Relaxed structures from a DFT study of these cases:
- a layer of atomic H on the Ni/Si-terminated NiSi(111) surface; axes b < a < c, 10.4 H atoms/nm²
- subsurface interstitial H under the Ni/Si-terminated NiSi(111) surface; axes b < a < c
- inward diffusion of H at the Ni/Si-terminated NiSi(111) surface; axes b < a < c
- outward diffusion of H at the Ni/Si-terminated NiSi(111) surface; axes b < a < c
- the transition state for diffusion of H into the Ni/Si-terminated NiSi(111) surface; axes b < a < c

They can include metastable forms, forms that only their symmetry keeps from distorting, and reference structures, such as a clean host or a free molecule. Many lattices were held, and may come from another functional. Learned potentials proposed many of the starting structures, and made any amorphous part.

A slab (8 H, 36 Ni and 40 Si atoms), relaxed in rev-vdW-DF2 with the first 26 atoms held:
84
Lattice="10.154 0 0 -0.47 7.5943 0 0 0 24.3" pbc="T T F"
Si 8.977 0.833 5.5
Si 3.665 4.63 5.5
Ni 1.128 0.699 5.714
Ni 5.97 4.496 5.714
Si 5.958 2.223 5.849
Si 0.646 6.02 5.849
Si 3.379 1.497 5.925
Si 8.221 5.294 5.925
Ni 8.209 3.022 6.06
Ni 2.897 6.819 6.06
Si 0.36 2.887 6.274
Si 5.202 6.684 6.274
Ni 7.278 0.711 7.01
Ni 1.966 4.508 7.01
Ni 4.285 3.147 7.279
Ni 9.127 6.944 7.279
Si 1.049 0.97 8.015
Si 5.891 4.768 8.015
Ni 3.354 0.836 8.229
Ni 8.196 4.633 8.229
Si 5.605 1.635 8.44
Si 8.184 2.361 8.365
Si 0.293 5.432 8.44
Si 2.872 6.158 8.365
Ni 0.281 3.159 8.575
Ni 5.123 6.956 8.575
Si 2.587 3.027 8.789
Si 7.429 6.822 8.79
Ni 9.505 0.858 9.544
Ni 4.195 4.652 9.544
Ni 6.505 3.29 9.799
Ni 1.193 7.091 9.804
Si 3.255 1.13 10.509
Si 8.094 4.922 10.527
Ni 5.572 0.991 10.77
Ni 0.262 4.791 10.766
Si 0.243 2.517 10.892
Si 2.51 5.568 10.948
Si 5.087 6.318 10.884
Si 7.816 1.772 10.977
Ni 2.499 3.292 11.13
Ni 7.343 7.097 11.128
Si 4.804 3.153 11.285
Si 9.646 6.967 11.286
Ni 6.385 4.802 12.035
Ni 1.559 1.013 12.068
Ni 8.694 3.458 12.296
Ni 3.382 7.248 12.307
Si 5.486 1.302 13.109
Si 0.099 5.054 13.094
H 3.05 0.841 13.176
Ni 2.453 4.964 13.23
Ni 7.795 1.149 13.298
Si 4.708 5.737 13.449
Si 10.02 1.963 13.465
Si 2.387 2.736 13.505
Ni 4.629 3.467 13.535
Si 7.252 6.445 13.466
Ni 9.462 7.273 13.543
Si 6.992 3.368 13.816
Si 1.597 6.99 13.856
Ni 3.776 1.264 14.744
Ni 8.608 5.051 14.734
Ni 5.579 7.383 14.822
Ni 0.734 3.604 14.866
Si 7.432 1.412 15.626
Ni 9.842 1.354 15.713
Ni 4.601 5.139 15.678
Si 2.295 5.155 15.665
Si -0.404 6.633 15.829
Si 4.821 2.908 15.868
Ni 6.933 3.593 16.063
Si 6.789 5.873 16.129
Ni 1.637 7.398 16.054
Si 1.929 2.076 16.151
Si 9.216 3.58 16.488
Si 3.891 7.245 16.465
H 8.693 0.814 16.654
H 7.651 3.585 17.445
H 7.243 6.446 17.447
H 2.356 2.62 17.49
H 2.289 7.443 17.452
H 4.951 0.003 17.804
H 9.814 3.973 17.814

A slab (8 H, 36 Ni and 40 Si atoms), relaxed in rev-vdW-DF2 with the first 26 atoms held:
84
Lattice="10.154 0 0 -0.47 7.5943 0 0 0 24.3" pbc="T T F"
Si 8.977 0.833 5.5
Si 3.665 4.63 5.5
Ni 1.128 0.699 5.714
Ni 5.97 4.496 5.714
Si 5.958 2.223 5.849
Si 0.646 6.02 5.849
Si 3.379 1.497 5.925
Si 8.221 5.294 5.925
Ni 8.209 3.022 6.06
Ni 2.897 6.819 6.06
Si 0.36 2.887 6.274
Si 5.202 6.684 6.274
Ni 7.278 0.711 7.01
Ni 1.966 4.508 7.01
Ni 4.285 3.147 7.279
Ni 9.127 6.944 7.279
Si 1.049 0.97 8.015
Si 5.891 4.768 8.015
Ni 3.354 0.836 8.229
Ni 8.196 4.633 8.229
Si 5.605 1.635 8.44
Si 8.184 2.361 8.365
Si 0.293 5.432 8.44
Si 2.872 6.158 8.365
Ni 0.281 3.159 8.575
Ni 5.123 6.956 8.575
Si 2.587 3.025 8.79
Si 7.429 6.821 8.786
Ni 9.504 0.86 9.546
Ni 4.193 4.656 9.542
Ni 6.506 3.292 9.797
Ni 1.19 7.086 9.799
Si 3.244 1.124 10.53
Si 8.098 4.92 10.526
Ni 5.57 0.995 10.749
Ni 0.266 4.791 10.77
Si 0.238 2.52 10.898
Si 5.077 6.323 10.885
Si 7.817 1.778 10.972
Si 2.509 5.575 10.968
Ni 2.497 3.296 11.123
Ni 7.34 7.096 11.116
Si 4.8 3.161 11.278
Si 9.643 6.957 11.284
Ni 1.541 0.995 12.049
Ni 6.383 4.803 12.028
Ni 8.693 3.466 12.307
Ni 3.38 7.268 12.308
Si 5.434 1.289 13.072
Si 0.133 5.073 13.109
Ni 7.761 1.131 13.269
Ni 2.451 4.93 13.251
Si 4.702 5.745 13.415
Si 10.007 1.942 13.453
Si 2.42 2.628 13.459
Ni 4.624 3.461 13.536
Si 7.26 6.431 13.451
Ni 9.463 7.262 13.541
Si 6.972 3.339 13.801
Si 1.676 7.128 13.83
Ni 8.604 5.019 14.718
Ni 3.773 1.244 14.781
Ni 0.754 3.555 14.843
Ni 5.602 7.368 14.829
Si 7.522 1.401 15.595
Si 2.238 5.149 15.614
Ni 4.566 5.163 15.633
H 5.137 0.808 15.701
Ni 9.888 1.327 15.717
Si -0.384 6.594 15.792
Si 4.753 2.988 15.878
Ni 6.923 3.551 16.05
Si 6.791 5.833 16.115
Ni 1.631 7.391 16.084
Si 1.953 2.079 16.19
Si 9.219 3.556 16.465
H 8.749 0.741 16.636
Si 3.801 7.057 16.595
H 7.647 3.553 17.431
H 7.237 6.397 17.441
H 2.325 2.618 17.548
H 2.224 7.4 17.517
H 9.812 3.959 17.789
H 4.473 7.518 17.857

A slab (8 H, 36 Ni and 40 Si atoms), relaxed in rev-vdW-DF2 with the first 26 atoms held:
84
Lattice="10.154 0 0 -0.47 7.5943 0 0 0 24.3" pbc="T T F"
Si 8.977 0.833 5.5
Si 3.665 4.63 5.5
Ni 1.128 0.699 5.714
Ni 5.97 4.496 5.714
Si 5.958 2.223 5.849
Si 0.646 6.02 5.849
Si 3.379 1.497 5.925
Si 8.221 5.294 5.925
Ni 8.209 3.022 6.06
Ni 2.897 6.819 6.06
Si 0.36 2.887 6.274
Si 5.202 6.684 6.274
Ni 7.278 0.711 7.01
Ni 1.966 4.508 7.01
Ni 4.285 3.147 7.279
Ni 9.127 6.944 7.279
Si 1.049 0.97 8.015
Si 5.891 4.768 8.015
Ni 3.354 0.836 8.229
Ni 8.196 4.633 8.229
Si 5.605 1.635 8.44
Si 8.184 2.361 8.365
Si 0.293 5.432 8.44
Si 2.872 6.158 8.365
Ni 0.281 3.159 8.575
Ni 5.123 6.956 8.575
Si 2.588 3.023 8.787
Si 7.428 6.821 8.789
Ni 9.502 0.858 9.545
Ni 4.194 4.654 9.542
Ni 6.504 3.287 9.796
Ni 1.192 7.088 9.801
Si 3.252 1.123 10.527
Si 8.094 4.919 10.527
Ni 5.575 0.994 10.764
Ni 0.26 4.796 10.771
Si 0.242 2.522 10.873
Si 5.075 6.322 10.885
Si 7.817 1.777 10.98
Si 2.51 5.573 10.963
Ni 2.495 3.295 11.117
Ni 7.338 7.097 11.127
Si 4.798 3.151 11.279
Si 9.641 6.965 11.284
Ni 6.374 4.788 12.016
Ni 1.549 0.999 12.05
Ni 8.695 3.462 12.309
Ni 3.384 7.264 12.302
Si 5.432 1.285 13.108
Si 0.135 5.083 13.106
Ni 2.448 4.937 13.243
Ni 7.761 1.139 13.299
Si -0.065 2.01 13.402
Si 4.688 5.731 13.432
Si 7.226 6.409 13.436
Si 2.444 2.645 13.467
Ni 4.639 3.462 13.534
Ni 9.475 7.281 13.554
Si 6.988 3.355 13.815
Si 1.688 7.126 13.828
H 8.952 0.672 14.492
Ni 8.608 5.043 14.703
Ni 3.773 1.236 14.751
Ni 0.761 3.582 14.849
Ni 5.567 7.365 14.811
Si 2.283 5.168 15.632
Ni 9.876 1.348 15.735
Si 7.314 1.411 15.703
Ni 4.593 5.141 15.666
Si -0.344 6.539 15.846
Si 4.781 2.917 15.868
Ni 6.911 3.599 16.06
Si 6.788 5.87 16.108
Ni 1.637 7.397 16.071
Si 1.963 2.08 16.161
Si 9.217 3.594 16.46
Si 3.891 7.23 16.474
H 8.634 0.884 16.653
H 7.663 3.588 17.427
H 7.266 6.45 17.414
H 2.361 2.617 17.512
H 2.308 7.445 17.463
H 9.818 3.999 17.781
H 4.5 7.591 17.804

A slab (8 H, 36 Ni and 40 Si atoms), relaxed in rev-vdW-DF2 with the first 26 atoms held:
84
Lattice="10.154 0 0 -0.47 7.5943 0 0 0 24.3" pbc="T T F"
Si 8.977 0.833 5.5
Si 3.665 4.63 5.5
Ni 1.128 0.699 5.714
Ni 5.97 4.496 5.714
Si 5.958 2.223 5.849
Si 0.646 6.02 5.849
Si 3.379 1.497 5.925
Si 8.221 5.294 5.925
Ni 8.209 3.022 6.06
Ni 2.897 6.819 6.06
Si 0.36 2.887 6.274
Si 5.202 6.684 6.274
Ni 7.278 0.711 7.01
Ni 1.966 4.508 7.01
Ni 4.285 3.147 7.279
Ni 9.127 6.944 7.279
Si 1.049 0.97 8.015
Si 5.891 4.768 8.015
Ni 3.354 0.836 8.229
Ni 8.196 4.633 8.229
Si 5.605 1.635 8.44
Si 8.184 2.361 8.365
Si 0.293 5.432 8.44
Si 2.872 6.158 8.365
Ni 0.281 3.159 8.575
Ni 5.123 6.956 8.575
Si 2.586 3.022 8.782
Si 7.431 6.827 8.785
Ni 4.193 4.647 9.529
Ni 9.51 0.856 9.571
Ni 6.516 3.288 9.807
Ni 1.17 7.088 9.813
Si 3.241 1.131 10.515
Si 8.098 4.942 10.517
Ni 5.567 0.991 10.745
Ni 0.255 4.807 10.77
Si 0.223 2.542 10.89
Si 2.516 5.577 10.93
Si 5.096 6.307 10.866
Si 7.805 1.758 10.988
Ni 2.497 3.304 11.112
Ni 7.333 7.093 11.119
Si 4.804 3.159 11.267
Si 9.636 6.978 11.378
Ni 1.527 1.017 12.031
Ni 6.404 4.805 12.037
Ni 8.662 3.461 12.279
Ni 3.417 7.265 12.25
Si 5.432 1.278 13.097
Si 0.107 5.053 13.089
Ni 2.443 4.93 13.208
Ni 7.782 1.135 13.326
Si 10.002 1.977 13.424
Si 2.384 2.656 13.444
Si 4.709 5.718 13.391
Ni 4.601 3.448 13.51
Si 7.295 6.46 13.47
Si 1.736 7.098 13.709
Ni 9.564 7.247 13.725
Si 6.946 3.326 13.797
Ni 3.69 1.216 14.712
Ni 8.55 4.942 14.656
Ni 5.518 7.35 14.803
Ni 0.732 3.609 14.877
H -0.341 7.593 15.412
Si 2.345 5.177 15.548
Si 7.307 1.385 15.638
Ni 4.601 5.107 15.636
Ni 9.728 1.495 15.65
Si 4.726 2.868 15.835
Ni 1.344 7.414 15.903
Si 6.782 5.856 16.048
Ni 6.82 3.58 16.059
Si -0.02 5.655 16.093
Si 1.919 2.064 16.179
Si 3.743 7.191 16.295
Si 9.048 3.461 16.547
H 8.587 0.84 16.585
H 1.7 0.586 17.249
H 7.363 6.447 17.306
H 2.339 2.692 17.478
H 7.512 3.582 17.466
H 3.931 7.507 17.752
H 9.7 3.804 17.872

A slab (8 H, 36 Ni and 40 Si atoms), relaxed in rev-vdW-DF2 with the first 26 atoms held:
84
Lattice="10.154 0 0 -0.47 7.5943 0 0 0 24.3" pbc="T T F"
Si 8.977 0.833 5.5
Si 3.665 4.63 5.5
Ni 1.128 0.699 5.714
Ni 5.97 4.496 5.714
Si 5.958 2.223 5.849
Si 0.646 6.02 5.849
Si 3.379 1.497 5.925
Si 8.221 5.294 5.925
Ni 8.209 3.022 6.06
Ni 2.897 6.819 6.06
Si 0.36 2.887 6.274
Si 5.202 6.684 6.274
Ni 7.278 0.711 7.01
Ni 1.966 4.508 7.01
Ni 4.285 3.147 7.279
Ni 9.127 6.944 7.279
Si 1.049 0.97 8.015
Si 5.891 4.768 8.015
Ni 3.354 0.836 8.229
Ni 8.196 4.633 8.229
Si 5.605 1.635 8.44
Si 8.184 2.361 8.365
Si 0.293 5.432 8.44
Si 2.872 6.158 8.365
Ni 0.281 3.159 8.575
Ni 5.123 6.956 8.575
Si 2.587 3.022 8.785
Si 7.429 6.821 8.782
Ni 9.505 0.861 9.548
Ni 4.192 4.655 9.539
Ni 6.506 3.29 9.794
Ni 1.186 7.09 9.802
Si 3.247 1.121 10.531
Si 8.098 4.923 10.525
Ni 5.571 0.992 10.762
Ni 0.264 4.797 10.768
Si 0.238 2.522 10.9
Si 5.076 6.318 10.888
Si 7.815 1.778 10.97
Si 2.51 5.579 10.96
Ni 2.496 3.3 11.112
Ni 7.334 7.096 11.107
Si 4.801 3.156 11.272
Si 9.638 6.967 11.298
Ni 6.386 4.796 12.022
Ni 1.54 1.002 12.052
Ni 8.699 3.461 12.304
Ni 3.381 7.262 12.309
Si 5.43 1.281 13.105
Si 0.137 5.086 13.091
Ni 2.446 4.95 13.244
Ni 7.761 1.13 13.261
Si 2.418 2.646 13.44
Si 4.704 5.732 13.428
Si 7.253 6.435 13.44
Si 10.004 1.944 13.471
Ni 4.618 3.461 13.519
Ni 9.471 7.265 13.575
Si 6.974 3.333 13.791
Si 1.684 7.151 13.842
Ni 8.596 4.99 14.665
Ni 3.768 1.236 14.767
Ni 0.76 3.589 14.836
Ni 5.586 7.365 14.811
Si 7.471 1.377 15.601
Si 2.286 5.189 15.608
Ni 4.588 5.136 15.66
Ni 9.902 1.318 15.758
Si 4.868 2.897 15.815
Si -0.336 6.472 15.763
Ni 6.97 3.56 16.042
Si 2.06 2.199 16.116
Si 6.796 5.839 16.088
Ni 1.619 7.423 16.126
Si 9.241 3.562 16.464
Si 3.927 7.236 16.489
H 8.694 0.796 16.646
H 1.007 0.91 16.835
H 7.694 3.541 17.425
H 7.287 6.416 17.393
H 2.381 2.657 17.51
H 2.421 7.285 17.463
H 5.039 0.017 17.8
H 9.851 4.004 17.77

A slab (8 H, 36 Ni and 40 Si atoms), relaxed in rev-vdW-DF2 with the first 26 atoms held:
84
Lattice="10.154 0 0 -0.47 7.5943 0 0 0 24.3" pbc="T T F"
Si 8.977 0.833 5.5
Si 3.665 4.63 5.5
Ni 1.128 0.699 5.714
Ni 5.97 4.496 5.714
Si 5.958 2.223 5.849
Si 0.646 6.02 5.849
Si 3.379 1.497 5.925
Si 8.221 5.294 5.925
Ni 8.209 3.022 6.06
Ni 2.897 6.819 6.06
Si 0.36 2.887 6.274
Si 5.202 6.684 6.274
Ni 7.278 0.711 7.01
Ni 1.966 4.508 7.01
Ni 4.285 3.147 7.279
Ni 9.127 6.944 7.279
Si 1.049 0.97 8.015
Si 5.891 4.768 8.015
Ni 3.354 0.836 8.229
Ni 8.196 4.633 8.229
Si 5.605 1.635 8.44
Si 8.184 2.361 8.365
Si 0.293 5.432 8.44
Si 2.872 6.158 8.365
Ni 0.281 3.159 8.575
Ni 5.123 6.956 8.575
Si 2.586 3.021 8.773
Si 7.429 6.825 8.791
Ni 9.504 0.861 9.547
Ni 4.195 4.647 9.554
Ni 6.527 3.291 9.785
Ni 1.179 7.099 9.797
Si 3.253 1.12 10.536
Si 8.092 4.933 10.526
Ni 5.579 0.981 10.764
Ni 0.258 4.797 10.768
Si 0.232 2.523 10.898
Si 2.487 5.594 10.94
Si 5.061 6.317 10.895
Si 7.819 1.771 10.987
Ni 2.488 3.3 11.09
Ni 7.333 7.098 11.132
Si 4.853 3.122 11.26
Si 9.639 6.968 11.286
Ni 6.37 4.807 12.027
Ni 1.548 1.018 12.063
Ni 8.687 3.475 12.296
Ni 3.357 7.241 12.305
H 3.357 3.85 12.478
Si 5.42 1.26 13.125
Si 0.109 5.078 13.111
Ni 7.755 1.15 13.314
Ni 2.429 4.935 13.301
Si 9.98 1.955 13.449
Si 4.714 5.781 13.457
Si 7.235 6.449 13.468
Ni 9.444 7.265 13.535
Si 2.341 2.576 13.583
Ni 4.655 3.467 13.567
Si 6.986 3.356 13.787
Si 1.653 7.129 13.835
Ni 8.584 5.038 14.716
Ni 3.75 1.223 14.764
Ni 0.731 3.585 14.878
Ni 5.591 7.39 14.867
Ni 9.85 1.312 15.682
Si 7.434 1.456 15.666
Ni 4.565 5.138 15.651
Si 2.25 5.163 15.686
Si -0.397 6.598 15.791
Si 4.712 2.897 15.907
Ni 6.832 3.631 16.031
Ni 1.612 7.387 16.085
Si 1.903 2.065 16.224
Si 6.8 5.859 16.176
Si 9.131 3.488 16.384
Si 3.872 7.223 16.482
H 8.707 0.756 16.625
H 6.971 4.165 17.441
H 7.247 6.483 17.468
H 2.257 7.447 17.481
H 2.289 2.594 17.579
H 9.501 3.783 17.811
H 4.449 7.552 17.834

A slab (8 H, 36 Ni and 40 Si atoms), relaxed in rev-vdW-DF2 with the first 26 atoms held:
84
Lattice="10.154 0 0 -0.47 7.5943 0 0 0 24.3" pbc="T T F"
Si 8.977 0.833 5.5
Si 3.665 4.63 5.5
Ni 1.128 0.699 5.714
Ni 5.97 4.496 5.714
Si 5.958 2.223 5.849
Si 0.646 6.02 5.849
Si 3.379 1.497 5.925
Si 8.221 5.294 5.925
Ni 8.209 3.022 6.06
Ni 2.897 6.819 6.06
Si 0.36 2.887 6.274
Si 5.202 6.684 6.274
Ni 7.278 0.711 7.01
Ni 1.966 4.508 7.01
Ni 4.285 3.147 7.279
Ni 9.127 6.944 7.279
Si 1.049 0.97 8.015
Si 5.891 4.768 8.015
Ni 3.354 0.836 8.229
Ni 8.196 4.633 8.229
Si 5.605 1.635 8.44
Si 8.184 2.361 8.365
Si 0.293 5.432 8.44
Si 2.872 6.158 8.365
Ni 0.281 3.159 8.575
Ni 5.123 6.956 8.575
Si 2.586 3.023 8.789
Si 7.43 6.823 8.788
Ni 9.505 0.86 9.544
Ni 4.192 4.654 9.542
Ni 6.506 3.29 9.797
Ni 1.192 7.086 9.8
Si 3.249 1.121 10.532
Si 8.099 4.924 10.522
Ni 5.573 0.998 10.769
Ni 0.266 4.793 10.769
Si 0.237 2.521 10.894
Si 5.083 6.324 10.867
Si 7.818 1.778 10.976
Si 2.511 5.573 10.967
Ni 2.496 3.295 11.124
Ni 7.342 7.098 11.122
Si 4.8 3.159 11.276
Si 9.643 6.958 11.283
Ni 1.537 0.992 12.043
Ni 6.389 4.799 12.024
Ni 8.697 3.473 12.299
Ni 3.383 7.259 12.312
Si 5.44 1.284 13.115
Si 0.126 5.084 13.108
Ni 7.772 1.145 13.281
Ni 2.442 4.934 13.253
Si 4.765 5.782 13.385
Si 10.006 1.957 13.452
Si 2.394 2.612 13.453
Ni 4.628 3.474 13.532
Si 7.271 6.445 13.459
Ni 9.468 7.273 13.541
Si 6.993 3.357 13.808
Si 1.676 7.124 13.83
H 3.625 4.38 14.582
Ni 3.769 1.234 14.742
Ni 8.611 5.04 14.725
Ni 0.747 3.586 14.842
Ni 5.575 7.362 14.833
Si 7.443 1.395 15.607
Ni 9.856 1.356 15.709
Ni 4.578 5.112 15.679
Si 2.174 5.202 15.732
Si -0.408 6.635 15.804
Si 4.864 2.825 15.896
Si 1.946 2.088 16.15
Ni 6.939 3.579 16.054
Si 6.793 5.859 16.121
Ni 1.614 7.416 16.077
Si 9.23 3.576 16.475
Si 3.87 7.223 16.463
H 8.7 0.81 16.642
H 7.679 3.562 17.431
H 7.241 6.419 17.447
H 2.365 2.641 17.487
H 2.263 7.504 17.47
H 9.83 3.984 17.795
H 4.464 7.546 17.808

A slab (8 H, 36 Ni and 40 Si atoms), relaxed in rev-vdW-DF2 with the first 26 atoms held:
84
Lattice="10.154 0 0 -0.47 7.5943 0 0 0 24.3" pbc="T T F"
Si 8.977 0.833 5.5
Si 3.665 4.63 5.5
Ni 1.128 0.699 5.714
Ni 5.97 4.496 5.714
Si 5.958 2.223 5.849
Si 0.646 6.02 5.849
Si 3.379 1.497 5.925
Si 8.221 5.294 5.925
Ni 8.209 3.022 6.06
Ni 2.897 6.819 6.06
Si 0.36 2.887 6.274
Si 5.202 6.684 6.274
Ni 7.278 0.711 7.01
Ni 1.966 4.508 7.01
Ni 4.285 3.147 7.279
Ni 9.127 6.944 7.279
Si 1.049 0.97 8.015
Si 5.891 4.768 8.015
Ni 3.354 0.836 8.229
Ni 8.196 4.633 8.229
Si 5.605 1.635 8.44
Si 8.184 2.361 8.365
Si 0.293 5.432 8.44
Si 2.872 6.158 8.365
Ni 0.281 3.159 8.575
Ni 5.123 6.956 8.575
Si 2.585 3.019 8.77
Si 7.428 6.823 8.79
Ni 9.503 0.861 9.546
Ni 4.192 4.65 9.549
Ni 6.527 3.291 9.784
Ni 1.175 7.099 9.796
Si 3.25 1.114 10.54
Si 8.091 4.931 10.53
Ni 5.579 0.975 10.761
Ni 0.259 4.798 10.774
Si 0.227 2.523 10.904
Si 2.489 5.599 10.938
Si 5.065 6.309 10.901
Si 7.819 1.772 10.977
Ni 2.482 3.297 11.084
Ni 7.33 7.093 11.127
Si 4.848 3.119 11.248
Si 9.637 6.972 11.293
Ni 6.372 4.796 12.038
Ni 1.545 1.019 12.068
Ni 8.681 3.474 12.303
Ni 3.368 7.243 12.32
H 3.365 3.861 12.458
Si 5.424 1.273 13.113
Si 0.099 5.085 13.113
Ni 7.749 1.144 13.283
Ni 2.41 4.935 13.27
Si 9.972 1.961 13.465
Ni 4.632 3.459 13.546
Si 4.709 5.759 13.467
Si 7.242 6.442 13.47
Ni 9.446 7.276 13.546
Si 2.339 2.575 13.586
Si 6.985 3.359 13.821
Si 1.658 7.132 13.84
Ni 8.6 5.043 14.735
Ni 3.77 1.237 14.77
Ni 5.578 7.382 14.844
Ni 0.735 3.594 14.868
Si 7.439 1.41 15.625
Ni 9.855 1.352 15.723
Ni 4.59 5.13 15.679
Si 2.273 5.169 15.664
Si -0.38 6.62 15.8
Si 4.811 2.896 15.879
Ni 6.926 3.587 16.067
Si 6.785 5.865 16.136
Ni 1.638 7.396 16.086
Si 1.923 2.074 16.209
Si 9.21 3.575 16.489
Si 3.894 7.227 16.491
H 8.695 0.798 16.643
H 7.644 3.576 17.449
H 2.346 2.634 17.541
H 7.248 6.437 17.453
H 2.299 7.43 17.481
H 9.806 3.973 17.813
H 4.491 7.571 17.83

A slab (8 H, 36 Ni and 40 Si atoms), relaxed in rev-vdW-DF2 with the first 26 atoms held:
84
Lattice="10.154 0 0 -0.47 7.5943 0 0 0 24.3" pbc="T T F"
Si 8.977 0.833 5.5
Si 3.665 4.63 5.5
Ni 1.128 0.699 5.714
Ni 5.97 4.496 5.714
Si 5.958 2.223 5.849
Si 0.646 6.02 5.849
Si 3.379 1.497 5.925
Si 8.221 5.294 5.925
Ni 8.209 3.022 6.06
Ni 2.897 6.819 6.06
Si 0.36 2.887 6.274
Si 5.202 6.684 6.274
Ni 7.278 0.711 7.01
Ni 1.966 4.508 7.01
Ni 4.285 3.147 7.279
Ni 9.127 6.944 7.279
Si 1.049 0.97 8.015
Si 5.891 4.768 8.015
Ni 3.354 0.836 8.229
Ni 8.196 4.633 8.229
Si 5.605 1.635 8.44
Si 8.184 2.361 8.365
Si 0.293 5.432 8.44
Si 2.872 6.158 8.365
Ni 0.281 3.159 8.575
Ni 5.123 6.956 8.575
Si 2.586 3.023 8.79
Si 7.431 6.823 8.788
Ni 9.505 0.86 9.545
Ni 4.192 4.653 9.542
Ni 6.507 3.29 9.798
Ni 1.191 7.086 9.8
Si 3.247 1.121 10.531
Si 8.099 4.925 10.52
Ni 5.571 0.997 10.766
Ni 0.265 4.794 10.77
Si 0.234 2.524 10.893
Si 5.082 6.324 10.866
Si 7.816 1.775 10.979
Si 2.509 5.572 10.97
Ni 2.496 3.295 11.127
Ni 7.342 7.099 11.122
Si 4.799 3.157 11.275
Si 9.642 6.959 11.285
Ni 1.533 0.994 12.039
Ni 6.388 4.799 12.022
Ni 8.692 3.473 12.295
Ni 3.381 7.259 12.308
Si 5.441 1.277 13.115
Si 0.124 5.078 13.109
Ni 7.776 1.143 13.29
Ni 2.443 4.937 13.262
Si 10.006 1.965 13.449
Si 4.764 5.781 13.382
Si 2.39 2.612 13.453
Ni 4.625 3.469 13.529
Si 7.271 6.445 13.456
Ni 9.472 7.275 13.545
Si 6.987 3.354 13.803
Si 1.673 7.123 13.821
H 3.623 4.346 14.591
Ni 3.762 1.229 14.74
Ni 8.603 5.035 14.719
Ni 0.752 3.588 14.85
Ni 5.576 7.358 14.838
Si 7.442 1.394 15.615
Ni 9.85 1.354 15.698
Ni 4.583 5.099 15.66
Si 2.17 5.222 15.738
Si 9.723 6.624 15.811
Si 4.86 2.815 15.892
Ni 6.931 3.576 16.054
Si 6.79 5.855 16.126
Ni 1.585 7.432 16.072
Si 1.949 2.086 16.168
Si 3.845 7.196 16.422
Si 9.219 3.567 16.467
H 8.71 0.801 16.647
H 7.653 3.573 17.433
H 2.455 0.044 17.516
H 2.353 2.658 17.5
H 7.232 6.404 17.458
H 9.811 3.97 17.792
H 4.336 7.498 17.811
